Relaxed structures from a DFT study of CF2 adsorbed on Ge(100)-(2×1), with one H on each dimer atom

They can include metastable forms and reference structures, such as a clean host or a free molecule. Learned potentials proposed many of the starting structures, and made any amorphous part.

A slab (CF2Ge56H24), relaxed in r2SCAN+rVV10 with the first 32 atoms held:
83
Lattice="11.3135 0 0 0 11.3135 0 0 0 28" pbc="T T F"
H 3.677 0.849 5.007
H 9.331 0.846 5
H 4.808 1.98 5.007
H 10.467 1.982 5
H 0.846 3.674 5
H 6.505 3.677 5.007
H 1.982 4.811 5
H 7.637 4.808 5.007
H 3.674 6.503 5
H 9.334 6.505 5.007
H 4.811 7.639 5
H 10.465 7.637 5.007
H 0.849 9.334 5.007
H 6.503 9.331 5
H 1.98 10.465 5.007
H 7.639 10.467 5
Ge 2.828 0 5.937
Ge 8.485 0 5.937
Ge 0 2.828 5.937
Ge 5.657 2.828 5.937
Ge 2.828 5.657 5.937
Ge 8.485 5.657 5.937
Ge 0 8.485 5.937
Ge 5.657 8.485 5.937
Ge 1.414 1.414 7.352
Ge 7.071 1.414 7.352
Ge 4.243 4.243 7.352
Ge 9.899 4.243 7.352
Ge 1.414 7.071 7.352
Ge 7.071 7.071 7.352
Ge 4.243 9.899 7.352
Ge 9.899 9.899 7.352
Ge 11.291 0.022 8.759
Ge 8.507 2.807 8.76
Ge 2.807 2.851 8.757
Ge 0.022 5.634 8.757
Ge 5.635 5.679 8.759
Ge 2.85 8.463 8.758
Ge 8.463 8.507 8.757
Ge 5.679 11.291 8.757
Ge 4.242 1.413 10.081
Ge 7.07 4.243 10.087
Ge 9.9 7.071 10.082
Ge 1.414 9.899 10.084
Ge 9.899 1.414 10.256
Ge 1.413 4.241 10.251
Ge 4.242 7.071 10.254
Ge 7.072 9.901 10.251
Ge 2.829 0 11.444
Ge 5.656 2.824 11.446
Ge 8.489 5.657 11.446
Ge -0.001 8.484 11.445
Ge 0.003 2.828 11.714
Ge 2.823 5.657 11.71
Ge 5.656 8.49 11.711
Ge 8.485 11.311 11.714
Ge 1.5 1.332 13.003
Ge 6.987 1.491 13.004
Ge 4.311 4.152 12.998
Ge 9.822 4.326 13.004
Ge 7.161 7.002 12.998
Ge 1.328 7.152 13.004
Ge 9.981 9.813 13.004
Ge 4.161 9.985 13.004
Ge 6.201 5.112 14.217
Ge 5.125 0.532 14.27
Ge 3.357 2.294 14.274
Ge 7.964 3.349 14.257
Ge 10.781 6.187 14.27
Ge 9.019 7.955 14.274
Ge 2.296 9.017 14.258
Ge 0.531 10.783 14.26
H 5.505 0.15 15.71
H 2.97 2.671 15.711
H 8.318 2.994 15.709
H 11.163 5.808 15.709
H 8.641 8.342 15.711
H 2.674 8.639 15.702
H 0.157 11.157 15.704
C 5.753 5.556 16.127
H 4.985 6.328 16.251
F 5.319 4.427 16.769
F 6.882 5.981 16.775

A slab (CF2Ge56H24), relaxed in r2SCAN+rVV10 with the first 32 atoms held:
83
Lattice="11.3135 0 0 0 11.3135 0 0 0 28" pbc="T T F"
H 3.677 0.849 5.007
H 9.331 0.846 5
H 4.808 1.98 5.007
H 10.467 1.982 5
H 0.846 3.674 5
H 6.505 3.677 5.007
H 1.982 4.811 5
H 7.637 4.808 5.007
H 3.674 6.503 5
H 9.334 6.505 5.007
H 4.811 7.639 5
H 10.465 7.637 5.007
H 0.849 9.334 5.007
H 6.503 9.331 5
H 1.98 10.465 5.007
H 7.639 10.467 5
Ge 2.828 0 5.937
Ge 8.485 0 5.937
Ge 0 2.828 5.937
Ge 5.657 2.828 5.937
Ge 2.828 5.657 5.937
Ge 8.485 5.657 5.937
Ge 0 8.485 5.937
Ge 5.657 8.485 5.937
Ge 1.414 1.414 7.352
Ge 7.071 1.414 7.352
Ge 4.243 4.243 7.352
Ge 9.899 4.243 7.352
Ge 1.414 7.071 7.352
Ge 7.071 7.071 7.352
Ge 4.243 9.899 7.352
Ge 9.899 9.899 7.352
Ge 11.291 0.022 8.758
Ge 8.507 2.806 8.759
Ge 2.806 2.85 8.756
Ge 0.023 5.635 8.759
Ge 5.634 5.679 8.757
Ge 2.851 8.463 8.759
Ge 8.466 8.507 8.757
Ge 5.678 11.291 8.759
Ge 4.244 1.417 10.085
Ge 7.068 4.242 10.082
Ge 9.9 7.071 10.086
Ge 1.413 9.898 10.084
Ge 9.899 1.413 10.255
Ge 1.416 4.242 10.252
Ge 4.241 7.069 10.254
Ge 7.074 9.9 10.251
Ge 2.82 0.004 11.445
Ge 5.655 2.832 11.448
Ge 8.481 5.657 11.441
Ge 0 8.489 11.452
Ge 8.483 0 11.715
Ge 11.312 2.831 11.712
Ge 2.831 5.651 11.715
Ge 5.665 8.479 11.707
Ge 1.497 1.341 13.009
Ge 6.99 1.502 13.002
Ge 4.327 4.162 13.01
Ge 9.814 4.328 12.994
Ge 7.155 6.985 13.005
Ge 1.333 7.141 13.005
Ge 9.974 9.814 13.009
Ge 4.179 9.986 12.987
Ge 2.296 9.03 14.228
Ge 5.128 0.536 14.259
Ge 3.362 2.3 14.269
Ge 7.956 3.364 14.26
Ge 6.188 5.127 14.269
Ge 10.778 6.18 14.266
Ge 9.016 7.947 14.268
Ge 0.518 10.796 14.266
H 5.503 0.145 15.698
H 2.987 2.671 15.713
H 8.339 2.984 15.7
H 5.821 5.504 15.712
H 11.134 5.773 15.701
H 8.636 8.325 15.709
H 0.156 11.159 15.715
H 2.919 8.457 15.892
F 2.907 6.35 15.979
C 2.764 7.501 16.651
F 1.518 7.495 17.125

A slab (CF2Ge56H24), relaxed in r2SCAN+rVV10 with the first 32 atoms held:
83
Lattice="11.3135 0 0 0 11.3135 0 0 0 28" pbc="T T F"
H 3.677 0.849 5.007
H 9.331 0.846 5
H 4.808 1.98 5.007
H 10.467 1.982 5
H 0.846 3.674 5
H 6.505 3.677 5.007
H 1.982 4.811 5
H 7.637 4.808 5.007
H 3.674 6.503 5
H 9.334 6.505 5.007
H 4.811 7.639 5
H 10.465 7.637 5.007
H 0.849 9.334 5.007
H 6.503 9.331 5
H 1.98 10.465 5.007
H 7.639 10.467 5
Ge 2.828 0 5.937
Ge 8.485 0 5.937
Ge 0 2.828 5.937
Ge 5.657 2.828 5.937
Ge 2.828 5.657 5.937
Ge 8.485 5.657 5.937
Ge 0 8.485 5.937
Ge 5.657 8.485 5.937
Ge 1.414 1.414 7.352
Ge 7.071 1.414 7.352
Ge 4.243 4.243 7.352
Ge 9.899 4.243 7.352
Ge 1.414 7.071 7.352
Ge 7.071 7.071 7.352
Ge 4.243 9.899 7.352
Ge 9.899 9.899 7.352
Ge 11.292 0.021 8.757
Ge 8.506 2.807 8.757
Ge 2.807 2.853 8.758
Ge 0.024 5.635 8.758
Ge 5.633 5.678 8.758
Ge 2.85 8.461 8.758
Ge 8.464 8.506 8.758
Ge 5.678 11.293 8.758
Ge 4.244 1.418 10.084
Ge 7.066 4.241 10.084
Ge 9.903 7.072 10.084
Ge 1.412 9.895 10.084
Ge 9.902 1.417 10.25
Ge 7.068 9.896 10.25
Ge 1.421 4.25 10.256
Ge 4.235 7.064 10.257
Ge 2.828 0 11.438
Ge 8.485 5.657 11.438
Ge 5.649 2.835 11.453
Ge 0.007 8.478 11.453
Ge 8.485 0 11.7
Ge 0.006 2.835 11.706
Ge 2.828 5.657 11.737
Ge 5.65 8.479 11.707
Ge 1.499 1.336 12.993
Ge 6.993 1.492 12.989
Ge 4.323 4.162 13.035
Ge 9.821 4.328 12.993
Ge 7.149 6.986 12.993
Ge 1.333 7.152 13.034
Ge 9.977 9.822 12.989
Ge 4.157 9.978 12.993
Ge 5.139 0.515 14.248
Ge 7.971 3.345 14.248
Ge 9 7.968 14.248
Ge 0.516 10.799 14.248
Ge 3.372 2.27 14.261
Ge 6.215 5.112 14.261
Ge 10.755 6.2 14.261
Ge 2.284 9.044 14.261
H 5.515 0.137 15.691
H 3.003 2.592 15.718
H 8.349 2.969 15.691
H 5.894 5.48 15.719
H 11.077 5.831 15.718
H 8.622 8.344 15.691
H 2.652 8.722 15.718
H 0.14 11.178 15.691
C 2.851 5.68 15.84
F 2.106 4.936 16.611
F 3.565 6.394 16.667

A slab (CF2Ge56H24), relaxed in r2SCAN+rVV10 with the first 32 atoms held:
83
Lattice="11.3135 0 0 0 11.3135 0 0 0 28" pbc="T T F"
H 3.677 0.849 5.007
H 9.331 0.846 5
H 4.808 1.98 5.007
H 10.467 1.982 5
H 0.846 3.674 5
H 6.505 3.677 5.007
H 1.982 4.811 5
H 7.637 4.808 5.007
H 3.674 6.503 5
H 9.334 6.505 5.007
H 4.811 7.639 5
H 10.465 7.637 5.007
H 0.849 9.334 5.007
H 6.503 9.331 5
H 1.98 10.465 5.007
H 7.639 10.467 5
Ge 2.828 0 5.937
Ge 8.485 0 5.937
Ge 0 2.828 5.937
Ge 5.657 2.828 5.937
Ge 2.828 5.657 5.937
Ge 8.485 5.657 5.937
Ge 0 8.485 5.937
Ge 5.657 8.485 5.937
Ge 1.414 1.414 7.352
Ge 7.071 1.414 7.352
Ge 4.243 4.243 7.352
Ge 9.899 4.243 7.352
Ge 1.414 7.071 7.352
Ge 7.071 7.071 7.352
Ge 4.243 9.899 7.352
Ge 9.899 9.899 7.352
Ge 11.291 0.022 8.759
Ge 2.806 2.849 8.758
Ge 8.507 2.807 8.759
Ge 0.021 5.636 8.756
Ge 5.636 5.678 8.759
Ge 2.852 8.461 8.758
Ge 8.465 8.508 8.758
Ge 5.678 11.292 8.756
Ge 4.244 1.415 10.085
Ge 7.071 4.242 10.087
Ge 9.898 7.069 10.085
Ge 1.415 9.898 10.082
Ge 1.409 4.239 10.249
Ge 7.075 9.905 10.25
Ge 9.898 1.415 10.256
Ge 4.244 7.07 10.254
Ge 5.66 2.825 11.449
Ge 8.488 5.654 11.449
Ge 0.006 8.483 11.446
Ge 2.831 11.307 11.446
Ge 8.481 0.009 11.718
Ge 11.305 2.833 11.718
Ge 2.826 5.647 11.704
Ge 5.667 8.487 11.704
Ge 1.498 1.343 12.999
Ge 6.991 1.505 13.019
Ge 4.32 4.159 12.996
Ge 9.809 4.323 13.019
Ge 7.155 6.994 12.996
Ge 1.33 7.133 12.997
Ge 9.971 9.816 13
Ge 4.181 9.983 12.997
Ge 6.173 5.141 14.249
Ge 2.34 8.974 14.248
Ge 0.573 10.742 14.21
Ge 5.128 0.533 14.27
Ge 3.362 2.297 14.265
Ge 7.933 3.381 14.277
Ge 10.781 6.185 14.27
Ge 9.017 7.952 14.265
H 5.499 0.15 15.712
H 2.976 2.676 15.704
H 8.266 3.048 15.735
H 5.789 5.525 15.688
H 11.164 5.814 15.712
H 8.638 8.337 15.704
H 2.696 8.618 15.7
F 9.324 0.487 15.818
F 10.84 1.997 15.819
H 0.041 11.278 15.918
C 10.536 0.786 16.313
